Relaxed structures: P4/nmm ThOTe(001) on Pnma CsPbBr3(010)

4 cells of ThOTe(001) on 1 of CsPbBr3(010), with [010] along [001]; the film is strained by +2.0% and −3.9% in the plane and +2.2% along its normal. The learned potential PET-MAD placed the film on the substrate, for up to three pairs of terminations. DFT then relaxed up to 6 Å on each side of the interface, with the rest of the substrate held and the rest of the film rigid, and the same atoms of each slab alone.

The interface (24 Br, 8 Cs, 24 O, 8 Pb, 24 Te and 24 Th atoms), relaxed in r2SCAN+rVV10:
112
Lattice="7.9385 0 0 0 8.429 0 0 0 60.48" pbc="T T F"
Br 0.334 0.029 7.667
Br 3.622 4.257 7.672
Cs 7.91 3.66 7.954
Cs 4.011 7.874 7.954
Br 5.485 1.664 10.274
Br 6.424 5.88 10.276
Pb 3.96 4.213 10.595
Pb 0.011 8.424 10.591
Br 1.503 2.573 11.064
Br 2.468 6.785 11.063
Cs 3.791 0.582 13.626
Br 4.482 4.184 13.626
Cs 0.179 4.796 13.626
Br 7.426 8.398 13.626
Br 1.507 2.561 16.157
Br 2.463 6.776 16.157
Pb 0 0 16.565
Pb 3.969 4.215 16.565
Br 5.476 1.653 16.973
Br 6.432 5.868 16.973
Br 0.513 0.031 19.504
Cs 7.76 3.633 19.504
Br 3.457 4.245 19.504
Cs 4.148 7.847 19.504
Br 5.476 1.653 22.035
Br 6.432 5.868 22.035
Pb 0 0 22.444
Pb 3.969 4.215 22.444
Br 1.507 2.561 22.852
Br 2.463 6.776 22.852
Cs 3.8 0.542 25.449
Br 4.542 4.177 25.377
Br 7.376 8.374 25.377
Cs 0.185 4.742 25.463
Br 2.315 6.692 27.844
Br 1.687 2.473 27.854
Pb 7.915 0.09 28.242
Pb 4.017 4.31 28.244
Br 5.617 1.834 28.706
Br 6.32 6.045 28.747
Te 0.063 3.997 31.518
Te 3.982 4.016 31.542
Te 0.068 8.234 31.54
Te 3.988 8.214 31.517
Th 2.025 1.902 33.127
Th 5.995 1.903 33.077
Th 2.025 6.117 33.126
Th 5.992 6.119 33.071
O 0.031 1.896 34.384
O 4.023 1.909 34.377
O 2.035 4.011 34.421
O 5.986 4.01 34.391
O 0.029 6.125 34.375
O 4.022 6.111 34.381
O 2.017 8.224 34.42
O 6.003 8.226 34.391
Th 0.033 4.011 35.675
Th 4.017 4.013 35.7
Th 0.034 8.226 35.701
Th 4.018 8.226 35.676
Te 2.026 1.904 37.199
Te 5.995 1.904 37.199
Te 2.026 6.119 37.199
Te 5.995 6.119 37.199
Te 0.042 4.011 39.396
Te 4.011 4.011 39.396
Te 0.042 8.225 39.396
Te 4.011 8.225 39.396
Th 2.025 1.904 40.911
Th 5.995 1.904 40.911
Th 2.025 6.119 40.911
Th 5.995 6.119 40.911
O 0.041 1.904 42.205
O 4.01 1.904 42.205
O 2.025 4.012 42.222
O 5.995 4.012 42.222
O 0.041 6.119 42.205
O 4.01 6.119 42.205
O 2.025 8.226 42.222
O 5.995 8.226 42.222
Th 0.04 4.012 43.517
Th 4.01 4.012 43.517
Th 0.04 8.226 43.517
Th 4.01 8.226 43.517
Te 2.026 1.904 45.032
Te 5.995 1.904 45.032
Te 2.026 6.119 45.032
Te 5.995 6.119 45.032
Te 0.042 4.011 47.229
Te 4.011 4.011 47.229
Te 0.042 8.225 47.229
Te 4.011 8.225 47.229
Th 2.023 1.904 48.722
Th 5.992 1.904 48.722
Th 2.023 6.119 48.722
Th 5.992 6.119 48.722
O 0.042 1.904 50.002
O 4.012 1.904 50.002
O 2.025 4.013 50.023
O 5.994 4.013 50.023
O 0.042 6.118 50.002
O 4.012 6.118 50.002
O 2.025 8.228 50.023
O 5.994 8.228 50.023
Th 0.036 4.011 51.284
Th 4.005 4.011 51.284
Th 0.036 8.226 51.284
Th 4.005 8.226 51.284
Te 2.024 1.903 52.845
Te 5.993 1.903 52.845
Te 2.024 6.118 52.845
Te 5.993 6.118 52.845

The strained slab of P4/nmm ThOTe(001) alone (24 O, 24 Te and 24 Th atoms), relaxed in r2SCAN+rVV10:
72
Lattice="7.9385 0 0 0 8.429 0 0 0 34.56" pbc="T T F"
Te 0.046 4.017 6.568
Te 4.016 4.017 6.568
Te 0.046 8.231 6.568
Te 4.016 8.231 6.568
Th 2.03 1.909 8.17
Th 5.999 1.911 8.17
Th 2.03 6.124 8.17
Th 5.999 6.125 8.17
O 0.047 1.909 9.452
O 4.016 1.909 9.453
O 2.031 4.016 9.482
O 6 4.016 9.482
O 0.047 6.123 9.453
O 4.016 6.123 9.452
O 2.031 8.231 9.481
O 6 8.23 9.482
Th 0.046 4.017 10.76
Th 4.015 4.016 10.76
Th 0.046 8.231 10.761
Th 4.016 8.231 10.76
Te 2.031 1.909 12.267
Te 6 1.909 12.267
Te 2.031 6.123 12.267
Te 6 6.123 12.267
Te 0.047 4.015 14.464
Te 4.016 4.015 14.464
Te 0.047 8.23 14.464
Te 4.016 8.23 14.464
Th 2.031 1.909 15.979
Th 6 1.909 15.979
Th 2.031 6.124 15.979
Th 6 6.124 15.979
O 0.046 1.909 17.273
O 4.015 1.909 17.273
O 2.031 4.017 17.29
O 6 4.017 17.29
O 0.046 6.124 17.273
O 4.015 6.124 17.273
O 2.031 8.231 17.29
O 6 8.231 17.29
Th 0.046 4.016 18.585
Th 4.015 4.016 18.585
Th 0.046 8.231 18.585
Th 4.015 8.231 18.585
Te 2.031 1.909 20.099
Te 6 1.909 20.099
Te 2.031 6.123 20.099
Te 6 6.123 20.099
Te 0.047 4.015 22.297
Te 4.016 4.015 22.297
Te 0.047 8.23 22.297
Te 4.016 8.23 22.297
Th 2.028 1.909 23.79
Th 5.997 1.909 23.79
Th 2.028 6.123 23.79
Th 5.997 6.123 23.79
O 0.048 1.909 25.07
O 4.017 1.909 25.07
O 2.03 4.018 25.091
O 6 4.018 25.091
O 0.048 6.123 25.07
O 4.017 6.123 25.07
O 2.03 8.233 25.091
O 6 8.233 25.091
Th 0.041 4.016 26.352
Th 4.011 4.016 26.352
Th 0.041 8.231 26.352
Th 4.011 8.231 26.352
Te 2.029 1.908 27.913
Te 5.998 1.908 27.913
Te 2.029 6.123 27.913
Te 5.998 6.123 27.913

The interface (24 Br, 8 Cs, 24 O, 8 Pb, 24 Te and 24 Th atoms), relaxed in r2SCAN+rVV10:
112
Lattice="7.9385 0 0 0 8.429 0 0 0 60.48" pbc="T T F"
Br 1.505 2.503 7.744
Br 2.477 6.724 7.744
Pb 3.928 4.142 7.966
Pb 0.044 8.354 7.966
Br 5.606 1.722 8.525
Br 6.309 5.936 8.532
Br 0.515 0.004 10.792
Cs 7.768 3.653 10.843
Br 3.457 4.221 10.796
Cs 4.153 7.87 10.842
Br 5.476 1.653 13.389
Br 6.432 5.868 13.389
Pb 0 0 13.797
Pb 3.969 4.215 13.797
Br 1.507 2.561 14.205
Br 2.463 6.776 14.205
Cs 3.791 0.582 16.736
Br 4.482 4.184 16.736
Cs 0.179 4.796 16.736
Br 7.426 8.398 16.736
Br 1.507 2.561 19.267
Br 2.463 6.776 19.267
Pb 0 0 19.675
Pb 3.969 4.215 19.675
Br 5.476 1.653 20.084
Br 6.432 5.868 20.084
Br 0.513 0.031 22.615
Cs 7.76 3.633 22.615
Br 3.457 4.245 22.615
Cs 4.148 7.847 22.615
Br 5.501 1.647 25.183
Br 6.397 5.86 25.182
Pb 3.958 4.189 25.62
Pb 0 8.403 25.619
Br 1.528 2.501 25.86
Br 2.432 6.714 25.863
Cs 3.95 0.429 28.222
Cs 0.005 4.639 28.221
Br 4.166 4.157 28.573
Br 7.718 8.372 28.571
Te 1.963 2.12 31.369
Te 5.945 2.117 31.392
Te 1.976 6.335 31.369
Te 5.933 6.331 31.392
Th 7.923 0.007 32.95
Th 3.953 4.222 32.949
Th 3.954 0.009 33.004
Th 7.922 4.224 33.004
O 1.964 0.008 34.252
O 5.946 0.008 34.258
O 3.951 2.11 34.281
O 7.928 2.121 34.282
O 1.976 4.223 34.252
O 5.933 4.222 34.259
O 3.951 6.336 34.282
O 7.927 6.324 34.281
Th 1.969 2.116 35.567
Th 5.939 2.115 35.562
Th 1.97 6.33 35.568
Th 5.938 6.33 35.563
Te 3.954 0.008 37.078
Te 7.923 0.008 37.078
Te 3.954 4.222 37.078
Te 7.923 4.222 37.078
Te 1.97 2.114 39.275
Te 5.939 2.114 39.275
Te 1.97 6.329 39.275
Te 5.939 6.329 39.275
Th 3.954 0.008 40.79
Th 7.923 0.008 40.79
Th 3.954 4.223 40.79
Th 7.923 4.223 40.79
O 1.969 0.008 42.084
O 5.938 0.008 42.084
O 3.953 2.116 42.101
O 7.923 2.116 42.101
O 1.969 4.223 42.084
O 5.938 4.223 42.084
O 3.953 6.33 42.101
O 7.923 6.33 42.101
Th 1.968 2.115 43.396
Th 5.938 2.115 43.396
Th 1.968 6.33 43.396
Th 5.938 6.33 43.396
Te 3.954 0.008 44.91
Te 7.923 0.008 44.91
Te 3.954 4.222 44.91
Te 7.923 4.222 44.91
Te 1.97 2.114 47.108
Te 5.939 2.114 47.108
Te 1.97 6.329 47.108
Te 5.939 6.329 47.108
Th 3.951 0.008 48.601
Th 7.92 0.008 48.601
Th 3.951 4.222 48.601
Th 7.92 4.222 48.601
O 1.97 0.007 49.881
O 5.94 0.007 49.881
O 3.953 2.117 49.902
O 7.922 2.117 49.902
O 1.97 4.222 49.881
O 5.94 4.222 49.881
O 3.953 6.332 49.902
O 7.922 6.332 49.902
Th 1.964 2.115 51.163
Th 5.933 2.115 51.163
Th 1.964 6.33 51.163
Th 5.933 6.33 51.163
Te 3.952 0.007 52.724
Te 7.921 0.007 52.724
Te 3.952 4.221 52.724
Te 7.921 4.221 52.724
